Relaxed crystal structures

TaMo8Fe (P4/m), relaxed in r2SCAN:
{"group": "P4/m", "cell": {"a": 7.004, "c": 3.165}, "sites": [["Fe", "1a", 0, 0, 0], ["Ta", "1d", 0.5, 0.5, 0.5], ["Mo", "4j", 0.1947, 0.3922, 0], ["Mo", "4k", 0.298, 0.0976, 0.5]]}

Sc4FeRu4Rh (P4/m), relaxed in r2SCAN:
{"group": "P4/m", "cell": {"a": 7.04, "c": 3.158}, "sites": [["Fe", "1a", 0, 0, 0], ["Rh", "1d", 0.5, 0.5, 0.5], ["Sc", "4j", 0.1962, 0.3915, 0], ["Ru", "4k", 0.2878, 0.0937, 0.5]]}

V2Mo6MnFe (R3m), relaxed in r2SCAN:
{"group": "R3m", "cell": {"a": 4.365, "c": 26.636}, "sites": [["Fe", "3a", 0, 0, 0.003], ["V", "3a", 0, 0, 0.0985], ["Mo", "3a", 0, 0, 0.1988], ["Mo", "3a", 0, 0, 0.3013], ["Mo", "3a", 0, 0, 0.4003], ["Mo", "3a", 0, 0, 0.5003], ["Mo", "3a", 0, 0, 0.6024], ["V", "3a", 0, 0, 0.7013], ["Mn", "3a", 0, 0, 0.7987], ["Mo", "3a", 0, 0, 0.9016]]}

VMo8Fe (R3m), relaxed in r2SCAN:
{"group": "R3m", "cell": {"a": 4.41, "c": 26.897}, "sites": [["Fe", "3a", 0, 0, 0.003], ["Mo", "3a", 0, 0, 0.1003], ["Mo", "3a", 0, 0, 0.2028], ["Mo", "3a", 0, 0, 0.3026], ["Mo", "3a", 0, 0, 0.3998], ["Mo", "3a", 0, 0, 0.5018], ["Mo", "3a", 0, 0, 0.6045], ["V", "3a", 0, 0, 0.7015], ["Mo", "3a", 0, 0, 0.8008], ["Mo", "3a", 0, 0, 0.9029]]}

V6ReFe3 (R-3m), relaxed in r2SCAN:
{"group": "R-3m", "cell": {"a": 4.15, "c": 25.718}, "sites": [["Fe", "3a", 0, 0, 0], ["V", "6c", 0, 0, 0.097], ["V", "6c", 0, 0, 0.2012], ["Fe", "6c", 0, 0, 0.3008], ["V", "6c", 0, 0, 0.3964], ["Re", "3b", 0, 0, 0.5]]}

V6MnFe3 (R-3m), relaxed in r2SCAN:
{"group": "R-3m", "cell": {"a": 4.099, "c": 25.831}, "sites": [["Fe", "3a", 0, 0, 0], ["V", "6c", 0, 0, 0.098], ["V", "6c", 0, 0, 0.2006], ["Fe", "6c", 0, 0, 0.3009], ["V", "6c", 0, 0, 0.3974], ["Mn", "3b", 0, 0, 0.5]]}

Ta3Mo4Re2Fe (P4/mmm), relaxed in r2SCAN:
{"group": "P4/mmm", "cell": {"a": 3.17, "c": 15.665}, "sites": [["Fe", "1a", 0, 0, 0], ["Re", "2h", 0.5, 0.5, 0.092], ["Ta", "2g", 0, 0, 0.19], ["Mo", "2h", 0.5, 0.5, 0.2973], ["Mo", "2g", 0, 0, 0.3937], ["Ta", "1d", 0.5, 0.5, 0.5]]}

TaMo8Fe (P4mm), relaxed in r2SCAN:
{"group": "P4mm", "cell": {"a": 3.158, "c": 15.558}, "sites": [["Fe", "1a", 0, 0, 0], ["Mo", "1b", 0.5, 0.5, 0.0915], ["Ta", "1a", 0, 0, 0.1958], ["Mo", "1b", 0.5, 0.5, 0.3017], ["Mo", "1a", 0, 0, 0.4014], ["Mo", "1b", 0.5, 0.5, 0.5033], ["Mo", "1a", 0, 0, 0.6043], ["Mo", "1b", 0.5, 0.5, 0.7053], ["Mo", "1a", 0, 0, 0.8069], ["Mo", "1b", 0.5, 0.5, 0.9045]]}
